Relaxed structures: BiIn on amorphous SiO2

The learned potential PET-MAD made the oxide and the electrode by melting and quenching. DFT then relaxed the atoms toward forces of 0.1 eV/Å.

A periodic stack of oxide and electrode (Bi20In19O68Si34), relaxed in r2SCAN:
141
Lattice="10.5 0 0 0 10.5 0 0 0 26.9048" pbc="T T T"
O 5.407 4.97 0.29
Si 3.643 8.115 0.392
Si 5.283 3.412 0.706
O 6.803 2.856 0.808
O 9.477 3.574 0.765
Si 0.36 4.441 0.89
Si 6.004 6.311 0.973
O 7.363 9.533 1.105
O 1.683 3.562 1.216
O 4.768 7.318 1.236
O 2.945 9.162 1.389
Si 8.252 2.834 1.551
O 8.671 1.288 1.724
O 2.548 1.223 1.875
O 4.303 3.286 2
O 0.12 5.487 2.101
Si 2.746 2.797 2.163
O 6.862 5.886 2.28
Si 8.153 10.352 2.254
Si 2.704 10.256 2.535
O 9.406 9.441 2.675
O 7.976 3.558 2.981
O 1.4 9.817 3.358
O 7.184 0.121 3.517
Si 7.504 5.023 3.495
Si 10.417 5.936 3.639
O 3.919 10.37 3.602
O 2.424 3.134 3.707
Si 0.044 9.063 3.749
O 0.278 7.487 3.768
O 8.857 5.718 4.074
O 4.947 7.175 4.16
O 6.307 4.877 4.599
O 0.988 5.17 4.584
O 0.184 1.55 4.778
Si 2.224 4.189 4.912
Si 5.03 5.776 5.049
Si 6.912 0.028 5.107
Si 4.03 0.089 5.205
O 3.638 4.962 5.162
O 10.064 9.519 5.232
O 5.501 0.778 5.457
Si 5.302 8.072 5.514
O 6.678 8.941 5.471
Si 9.815 0.527 5.77
O 2.754 0.89 5.771
O 8.198 0.681 5.892
O 4.108 9.103 5.882
Si 1.361 1.709 5.961
O 1.789 3.258 6.183
O 5.366 6.679 6.411
O 0.324 0.944 7.03
In 2.6 9.433 9.079
In 7.522 7.15 9.167
Bi 4.428 6.845 9.332
Bi 4.656 1.31 9.619
Bi 8.114 3.684 9.658
Bi 0.732 6.703 9.941
Bi 1.948 2.055 10.95
In 2.517 4.931 11.291
Bi 5.256 9.169 11.254
Bi 8.608 9.394 11.332
In 9.437 1.771 11.418
Bi 8.899 5.782 11.673
Bi 6.17 2.624 11.825
Bi 1.373 9.095 11.778
Bi 5.408 5.722 11.961
In 0.295 4.035 13.384
Bi 3.391 1.357 13.664
In 3.64 8.778 13.896
In 2.896 5.906 13.988
In 8.483 9.239 14.277
In 8.807 1.902 14.546
Bi 10.147 6.698 15.127
In 7.424 4.37 15.2
Bi 6.431 7.219 15.216
Bi 4.336 3.817 15.549
Bi 1.264 2.116 15.748
Bi 6.408 0.406 15.977
In 0.129 9.812 16.32
In 2.312 7.461 16.422
In 3.309 10.257 16.798
In 10.489 4.539 17.265
Bi 8.095 6.883 17.822
Bi 8.067 2.932 17.946
In 4.953 7.761 17.92
In 2.832 5.051 18.07
Bi 8.29 10.188 18.26
In 3.849 2.345 18.436
In 5.765 4.828 18.385
In 5.343 10.367 19.304
O 0.235 7.403 19.699
O 1.005 2.002 20.333
O 0.531 4.777 20.572
O 1.779 9.777 20.617
Si 0.738 8.512 20.836
Si 0.041 6.274 20.934
Si 0.41 3.273 21.199
Si 1.668 0.808 21.262
O 9.861 9.186 21.372
O 9.367 2.949 21.463
O 9.039 6.177 21.558
O 3.009 1.538 21.862
O 1.015 7.242 21.892
O 6.803 2.767 22.076
O 3.877 6.856 22.182
O 8.466 0.579 22.348
O 6.679 7.288 22.278
Si 8.302 2.166 22.372
O 0.647 0.614 22.522
O 1.25 3.325 22.596
O 3.671 4.225 22.582
Si 9.799 10.218 22.608
Si 2.791 2.868 22.826
Si 7.979 6.428 22.765
Si 5.222 7.382 22.991
O 7.342 5.075 23.347
Si 3.63 5.671 23.335
Si 6.926 3.552 23.537
O 5.029 8.878 23.552
O 8.296 2.722 23.932
O 8.725 7.154 23.992
O 9.814 9.526 24.041
O 4.982 6.202 24.143
O 3.147 2.391 24.324
O 2.399 5.675 24.387
O 5.657 3.269 24.457
O 5.084 0.667 24.774
Si 9.707 8.126 24.824
Si 4.595 2.172 25.006
O 0.652 7.472 25.014
Si 5.274 9.587 24.983
O 6.788 9.306 25.462
Si 1.597 6.336 25.645
O 4.259 8.979 26.076
O 9.112 8.462 26.289
O 0.687 5.23 26.414
O 4.464 2.503 26.563
O 2.597 7.032 26.707
Si 7.561 8.608 26.698
O 7.013 7.102 26.902

A periodic stack of oxide and electrode (Bi20In19O68Si34), relaxed in r2SCAN:
141
Lattice="10.5 0 0 0 10.5 0 0 0 27.755" pbc="T T T"
O 4.866 1.959 0.065
O 7.833 8.839 0.67
Si 9.214 7.992 0.818
Si 6.348 9.353 1.002
O 2.813 0.692 1.071
O 10.184 9.084 1.468
O 6.21 0.375 1.649
Si 5.434 1.794 1.565
O 9.429 6.655 1.744
O 5.88 8.214 2.025
O 6.054 3.231 2.113
O 0.627 0.775 2.233
O 1.578 6.492 2.333
O 3.755 4.841 2.395
Si 2.209 1.117 2.554
O 4.13 2.069 2.63
Si 10.154 10.113 2.691
Si 0.043 6.098 2.806
Si 4.672 3.63 2.963
O 0.008 4.484 2.973
Si 2.95 6.088 3.118
O 8.695 0.215 3.168
O 1.788 2.564 3.259
O 3.998 7.284 3.385
Si 5.517 7.822 3.521
O 2.758 0.006 3.635
Si 0.45 3.236 3.922
O 0.233 9.366 4.002
O 9.575 2.416 4.215
O 6.494 6.737 4.275
O 10.172 6.7 4.26
O 5.711 9.17 4.409
Si 8.608 1.143 4.526
O 4.889 3.925 4.513
O 2.451 5.69 4.582
O 7.055 1.545 4.915
Si 3.038 10.495 5.236
O 4.171 1.19 5.362
O 1.017 3.669 5.393
Si 0.132 9.783 5.561
O 9.35 0.292 5.723
O 1.549 0.026 5.943
Si 5.715 1.417 5.902
Si 1.886 4.94 5.879
Si 6.835 6.586 5.884
Si 10.04 6.851 5.861
O 3.773 9.227 6
Si 5.412 9.178 6.019
Si 4.867 4.178 6.119
O 8.446 6.483 6.184
O 10.336 8.385 6.34
O 5.966 5.328 6.439
O 0.745 5.938 6.549
O 3.323 4.516 6.621
O 6.158 7.884 6.633
O 5.998 0.028 6.713
O 5.515 2.804 6.732
In 0.068 3.384 8.888
Bi 2.97 2.223 9.457
Bi 6.787 3.172 9.704
In 8.189 0.449 10.174
Bi 0.093 6.382 10.279
In 5.743 9.027 10.268
Bi 5.4 5.853 10.649
Bi 0.857 0.475 10.694
Bi 2.684 8.297 10.763
In 2.469 4.761 11.049
Bi 5.067 1.282 11.497
Bi 9.116 3.737 11.484
In 8.099 9.746 12.902
In 5.194 3.892 13.063
Bi 9.408 6.812 13.125
Bi 6.072 7.259 13.471
Bi 0.496 1.34 13.62
Bi 2.776 7.588 13.794
In 7.706 2.061 13.903
Bi 2.302 4.266 14.081
Bi 3.396 0.521 14.328
In 0.18 9.035 14.595
In 7.044 4.861 15.143
In 6.275 10.022 15.18
In 10.035 4.838 15.37
In 5.207 2.44 15.911
In 9.386 2.169 16.531
In 2.45 6.003 16.828
In 2.968 9.039 16.759
In 2.202 1.521 17.213
Bi 10.491 9.967 17.41
Bi 5.263 5.444 17.569
Bi 10.188 6.8 17.633
Bi 5.699 8.628 17.797
In 6.924 0.849 18.047
In 0.784 3.872 18.276
In 7.976 5.043 18.526
Bi 4.537 2.427 18.8
Bi 8.889 2.471 19.571
O 9.162 9.208 20.312
O 1.543 8.336 20.808
O 7.138 7.645 21.135
Si 0.121 9.063 21.142
O 0.564 0.109 21.327
O 4.359 8.164 21.339
O 2.792 6.144 21.504
Si 8.309 8.675 21.632
Si 2.787 7.754 21.687
O 5.362 5.745 21.789
Si 5.702 7.346 21.865
O 1.135 2.491 22.222
O 9.779 8.27 22.346
Si 3.903 5.367 22.414
O 3.39 3.845 22.468
Si 0.644 1.011 22.638
O 7.56 9.616 22.751
Si 1.949 3.533 23.159
O 2.526 8.076 23.269
O 5.939 7.747 23.423
O 1.074 4.875 23.487
O 9.789 0.951 23.591
O 1.539 0.273 23.82
O 3.914 5.986 23.926
Si 6.836 8.938 24.062
O 2.228 2.831 24.579
Si 3.089 7.242 24.562
Si 0.218 0.308 24.816
O 9.949 6.559 24.798
Si 0.714 5.548 24.942
O 5.834 9.896 24.91
O 7.959 8.302 25.04
O 10.325 9.34 25.338
O 1.913 6.536 25.428
Si 9.468 7.951 25.512
O 3.9 8.22 25.554
O 0.376 1.472 25.949
Si 1.334 2.809 25.928
O 0.559 4.258 25.967
Si 4.684 9.555 26.028
O 3.616 0.264 26.284
O 2.407 2.591 27.108
O 9.578 7.569 27.074
O 5.436 9.291 27.434
Si 3.388 1.355 27.473
